Relaxed structures: Pm-3m MgAg(110) on I4/mmm TiAl3(112)

11 cells of MgAg(110) on 6 of TiAl3(112), with [1-13] along [1-10]; the film is strained by −1.0% and −1.6% in the plane and +0.9% along its normal. The learned potential PET-MAD placed the film on the substrate, for up to three pairs of terminations. DFT then relaxed up to 6 Å on each side of the interface, with the rest of the substrate held and the rest of the film rigid, and the same atoms of each slab alone.

The interface (55 Ag, 108 Al, 55 Mg and 36 Ti atoms), relaxed in r2SCAN+rVV10:
254
Lattice="0 10.7922 0 -15.1633 0 0 0 0 38.4" pbc="T T F"
Al -12.444 0.004 7.534
Al -7.389 0.004 7.534
Al -2.335 0.004 7.534
Al -12.444 5.4 7.534
Al -7.389 5.4 7.534
Al -2.335 5.4 7.534
Al -14.844 1.389 7.587
Al -9.789 1.389 7.587
Al -4.735 1.389 7.587
Ti -12.25 2.7 7.641
Ti -7.196 2.7 7.641
Ti -2.141 2.7 7.641
Al -14.846 4.015 7.589
Al -9.791 4.015 7.589
Al -4.737 4.015 7.589
Al -14.844 6.785 7.587
Al -9.789 6.785 7.587
Al -4.735 6.785 7.587
Ti -12.25 8.097 7.641
Ti -7.196 8.097 7.641
Ti -2.141 8.097 7.641
Al -14.846 9.411 7.589
Al -9.791 9.411 7.589
Al -4.737 9.411 7.589
Ti -10.835 0.001 9.831
Ti -5.78 0.001 9.831
Ti -0.726 0.001 9.831
Ti -10.835 5.397 9.831
Ti -5.78 5.397 9.831
Ti -0.726 5.397 9.831
Al -13.354 1.349 9.859
Al -8.3 1.349 9.859
Al -3.245 1.349 9.859
Al -10.803 2.699 9.894
Al -5.748 2.699 9.894
Al -0.694 2.699 9.894
Al -13.353 4.047 9.859
Al -8.299 4.047 9.859
Al -3.244 4.047 9.859
Al -13.354 6.745 9.859
Al -8.3 6.745 9.859
Al -3.245 6.745 9.859
Al -10.803 8.095 9.894
Al -5.748 8.095 9.894
Al -0.694 8.095 9.894
Al -13.353 9.443 9.859
Al -8.299 9.443 9.859
Al -3.244 9.443 9.859
Al -14.43 0 12.14
Al -9.375 0 12.14
Al -4.321 0 12.14
Al -11.902 1.349 12.14
Al -6.848 1.349 12.14
Al -1.793 1.349 12.14
Ti -14.43 2.698 12.14
Ti -9.375 2.698 12.14
Ti -4.321 2.698 12.14
Al -11.902 4.047 12.14
Al -6.848 4.047 12.14
Al -1.793 4.047 12.14
Al -14.43 5.396 12.14
Al -9.375 5.396 12.14
Al -4.321 5.396 12.14
Al -11.902 6.745 12.14
Al -6.848 6.745 12.14
Al -1.793 6.745 12.14
Ti -14.43 8.094 12.14
Ti -9.375 8.094 12.14
Ti -4.321 8.094 12.14
Al -11.902 9.443 12.14
Al -6.848 9.443 12.14
Al -1.793 9.443 12.14
Ti -12.989 0 14.422
Ti -7.935 0 14.422
Ti -2.88 0 14.422
Al -10.462 1.349 14.422
Al -5.408 1.349 14.422
Al -0.353 1.349 14.422
Al -12.989 2.698 14.422
Al -7.935 2.698 14.422
Al -2.88 2.698 14.422
Al -10.462 4.047 14.422
Al -5.408 4.047 14.422
Al -0.353 4.047 14.422
Ti -12.989 5.396 14.422
Ti -7.935 5.396 14.422
Ti -2.88 5.396 14.422
Al -10.462 6.745 14.422
Al -5.408 6.745 14.422
Al -0.353 6.745 14.422
Al -12.989 8.094 14.422
Al -7.935 8.094 14.422
Al -2.88 8.094 14.422
Al -10.462 9.443 14.422
Al -5.408 9.443 14.422
Al -0.353 9.443 14.422
Al -11.539 0.008 16.684
Al -6.468 0.003 16.683
Al -1.424 0.001 16.68
Al -14.089 1.339 16.709
Al -8.999 1.344 16.706
Al -3.955 1.357 16.698
Ti -11.546 2.705 16.734
Ti -6.471 2.697 16.733
Ti -1.438 2.704 16.721
Al -14.072 4.038 16.726
Al -9.01 4.065 16.697
Al -3.958 4.07 16.685
Al -11.512 5.408 16.697
Al -6.453 5.403 16.672
Al -1.39 5.395 16.652
Al -14.081 6.74 16.708
Al -8.997 6.743 16.704
Al -3.973 6.759 16.663
Ti -11.537 8.104 16.725
Ti -6.472 8.098 16.745
Ti -1.427 8.104 16.713
Al -14.081 9.434 16.71
Al -9.016 9.459 16.688
Al -3.959 9.461 16.695
Al -2.456 6.715 18.79
Ti -10.152 0.022 18.931
Ti -5.056 0.048 18.944
Al -2.439 1.302 18.929
Al -12.628 1.386 18.936
Al -9.95 2.714 18.921
Al -7.499 4.038 18.903
Al -2.507 4.11 18.93
Al -12.606 6.799 18.909
Al -7.535 9.443 18.928
Ti -0.006 10.722 18.941
Al -7.512 1.289 19.048
Al -4.885 2.74 18.995
Al -12.6 4.127 18.98
Ti -0.024 5.345 18.982
Ti -10.119 5.421 19.032
Ti -5.04 5.446 18.961
Al -7.487 6.697 19.005
Al -9.944 8.115 18.95
Al -4.902 8.13 19.039
Al -12.617 9.494 18.964
Al -2.502 9.471 18.974
Al -0.006 2.647 19.06
Al -0.026 8.041 19.104
Ag -8.559 2.598 21.194
Ag -12.436 0.3 21.278
Ag -13.939 3.447 21.267
Ag -11.236 8.315 21.26
Ag -6.916 10.206 21.348
Ag -4.222 4.179 21.353
Ag -5.792 7.319 21.402
Ag -1.413 9.296 21.423
Ag -3.064 1.409 21.472
Mg -5.827 1.883 21.49
Mg -11.26 2.871 21.461
Mg -1.447 3.912 21.538
Mg -6.963 4.897 21.479
Mg -12.518 5.795 21.485
Ag -0.17 6.44 21.523
Mg -3.005 6.748 21.476
Mg -8.527 7.844 21.473
Mg -13.92 8.819 21.483
Mg -4.188 9.671 21.497
Mg -0.163 1.026 21.571
Ag -9.764 5.325 21.726
Mg -9.673 10.786 21.704
Mg -13.213 1.928 23.735
Ag -4.94 0.469 23.78
Mg -7.699 0.963 23.802
Mg -3.539 2.919 23.827
Ag -6.28 3.396 23.834
Mg -9.022 3.829 23.848
Mg -14.566 4.861 23.78
Ag -2.175 5.378 23.841
Mg -4.941 5.841 23.766
Ag -7.719 6.345 23.802
Mg -10.5 6.896 23.838
Ag -13.247 7.334 23.779
Ag -3.557 8.284 23.802
Mg -6.312 8.796 23.798
Mg -11.824 9.773 23.791
Ag -14.586 10.268 23.815
Mg -2.19 10.754 23.822
Ag -10.482 1.475 23.879
Ag -0.796 2.432 23.872
Ag -11.798 4.377 23.852
Mg -0.832 7.837 23.851
Ag -9.034 9.271 23.885
Ag -12.519 0.459 26.178
Mg -0.113 0.949 26.178
Ag -2.87 1.44 26.178
Mg -5.627 1.93 26.178
Ag -8.384 2.421 26.178
Mg -11.141 2.912 26.178
Ag -13.898 3.402 26.178
Mg -1.491 3.893 26.178
Ag -4.248 4.383 26.178
Mg -7.005 4.874 26.178
Ag -9.762 5.364 26.178
Mg -12.519 5.855 26.178
Ag -0.113 6.345 26.178
Mg -2.87 6.836 26.178
Ag -5.627 7.327 26.178
Mg -8.384 7.817 26.178
Ag -11.141 8.308 26.178
Mg -13.898 8.798 26.178
Ag -1.491 9.289 26.178
Mg -4.248 9.779 26.178
Ag -7.005 10.27 26.178
Mg -9.762 10.761 26.178
Mg -7.689 0.951 28.452
Mg -13.203 1.932 28.452
Mg -3.554 2.913 28.452
Mg -9.068 3.894 28.452
Mg -14.582 4.875 28.452
Mg -4.932 5.856 28.452
Mg -10.446 6.838 28.452
Mg -0.797 7.819 28.452
Mg -6.311 8.8 28.452
Mg -11.825 9.781 28.452
Mg -2.175 10.762 28.452
Ag -4.933 0.463 28.554
Ag -10.447 1.444 28.554
Ag -0.797 2.425 28.554
Ag -6.311 3.406 28.554
Ag -11.825 4.387 28.554
Ag -2.176 5.368 28.554
Ag -7.69 6.349 28.554
Ag -13.204 7.33 28.554
Ag -3.554 8.311 28.554
Ag -9.068 9.293 28.554
Ag -14.582 10.274 28.554
Ag -12.511 0.462 30.685
Ag -2.862 1.443 30.685
Ag -8.376 2.424 30.685
Ag -13.89 3.405 30.685
Ag -4.24 4.387 30.685
Ag -9.754 5.368 30.685
Ag -0.105 6.349 30.685
Ag -5.619 7.33 30.685
Ag -11.133 8.311 30.685
Ag -1.483 9.292 30.685
Ag -6.997 10.273 30.685
Mg -0.106 0.951 30.948
Mg -5.62 1.933 30.948
Mg -11.134 2.914 30.948
Mg -1.484 3.895 30.948
Mg -6.998 4.876 30.948
Mg -12.512 5.857 30.948
Mg -2.863 6.838 30.948
Mg -8.377 7.819 30.948
Mg -13.891 8.8 30.948
Mg -4.242 9.781 30.948
Mg -9.755 10.762 30.948

The strained slab of Pm-3m MgAg(110) alone (55 Ag and 55 Mg atoms), relaxed in r2SCAN+rVV10:
110
Lattice="0 10.7922 0 -15.1633 0 0 0 0 23.04" pbc="T T F"
Mg -0.083 0.965 6.698
Mg -5.597 1.946 6.698
Mg -11.111 2.927 6.698
Mg -1.462 3.908 6.698
Mg -6.976 4.89 6.698
Mg -12.49 5.871 6.698
Mg -2.84 6.852 6.698
Mg -8.354 7.833 6.698
Mg -13.868 8.814 6.698
Mg -4.219 9.795 6.698
Mg -9.733 10.776 6.698
Ag -12.489 0.475 6.961
Ag -2.84 1.456 6.961
Ag -8.354 2.437 6.961
Ag -13.868 3.418 6.961
Ag -4.219 4.399 6.961
Ag -9.733 5.38 6.961
Ag -0.083 6.361 6.961
Ag -5.597 7.342 6.961
Ag -11.111 8.324 6.961
Ag -1.462 9.305 6.961
Ag -6.976 10.286 6.961
Ag -4.909 0.474 9.121
Ag -10.423 1.455 9.121
Ag -0.774 2.437 9.121
Ag -6.288 3.418 9.121
Ag -11.802 4.399 9.121
Ag -2.152 5.38 9.121
Ag -7.666 6.361 9.121
Ag -13.18 7.342 9.121
Ag -3.531 8.323 9.121
Ag -9.045 9.304 9.121
Ag -14.559 10.285 9.121
Mg -7.667 0.965 9.216
Mg -13.181 1.946 9.216
Mg -3.531 2.927 9.216
Mg -9.045 3.908 9.216
Mg -14.559 4.889 9.216
Mg -4.91 5.87 9.216
Mg -10.424 6.851 9.216
Mg -0.774 7.832 9.216
Mg -6.288 8.813 9.216
Mg -11.802 9.795 9.216
Mg -2.153 10.776 9.216
Ag -12.495 0.472 11.522
Mg -0.088 0.963 11.522
Ag -2.845 1.454 11.522
Mg -5.602 1.944 11.522
Ag -8.359 2.435 11.522
Mg -11.116 2.925 11.522
Ag -13.873 3.416 11.522
Mg -1.467 3.906 11.522
Ag -4.224 4.397 11.522
Mg -6.981 4.888 11.522
Ag -9.738 5.378 11.522
Mg -12.495 5.869 11.522
Ag -0.088 6.359 11.522
Mg -2.845 6.85 11.522
Ag -5.602 7.34 11.522
Mg -8.359 7.831 11.522
Ag -11.116 8.321 11.522
Mg -13.873 8.812 11.522
Ag -1.467 9.303 11.522
Mg -4.224 9.793 11.522
Ag -6.981 10.284 11.522
Mg -9.738 10.774 11.522
Mg -7.665 0.965 13.795
Mg -13.179 1.946 13.795
Mg -3.53 2.927 13.795
Mg -9.043 3.908 13.795
Mg -14.557 4.889 13.795
Mg -4.908 5.87 13.795
Mg -10.422 6.851 13.795
Mg -0.773 7.832 13.795
Mg -6.287 8.813 13.795
Mg -11.8 9.795 13.795
Mg -2.151 10.776 13.795
Ag -4.908 0.476 13.898
Ag -10.422 1.457 13.898
Ag -0.773 2.438 13.898
Ag -6.287 3.42 13.898
Ag -11.801 4.401 13.898
Ag -2.151 5.382 13.898
Ag -7.665 6.363 13.898
Ag -13.179 7.344 13.898
Ag -3.53 8.325 13.898
Ag -9.044 9.306 13.898
Ag -14.558 10.287 13.898
Ag -12.487 0.476 16.028
Ag -2.837 1.457 16.028
Ag -8.351 2.438 16.028
Ag -13.865 3.419 16.028
Ag -4.216 4.4 16.028
Ag -9.73 5.381 16.028
Ag -0.08 6.362 16.028
Ag -5.594 7.344 16.028
Ag -11.108 8.325 16.028
Ag -1.459 9.306 16.028
Ag -6.973 10.287 16.028
Mg -0.082 0.965 16.291
Mg -5.596 1.946 16.291
Mg -11.11 2.927 16.291
Mg -1.46 3.908 16.291
Mg -6.974 4.89 16.291
Mg -12.488 5.871 16.291
Mg -2.839 6.852 16.291
Mg -8.352 7.833 16.291
Mg -13.867 8.814 16.291
Mg -4.217 9.795 16.291
Mg -9.731 10.776 16.291
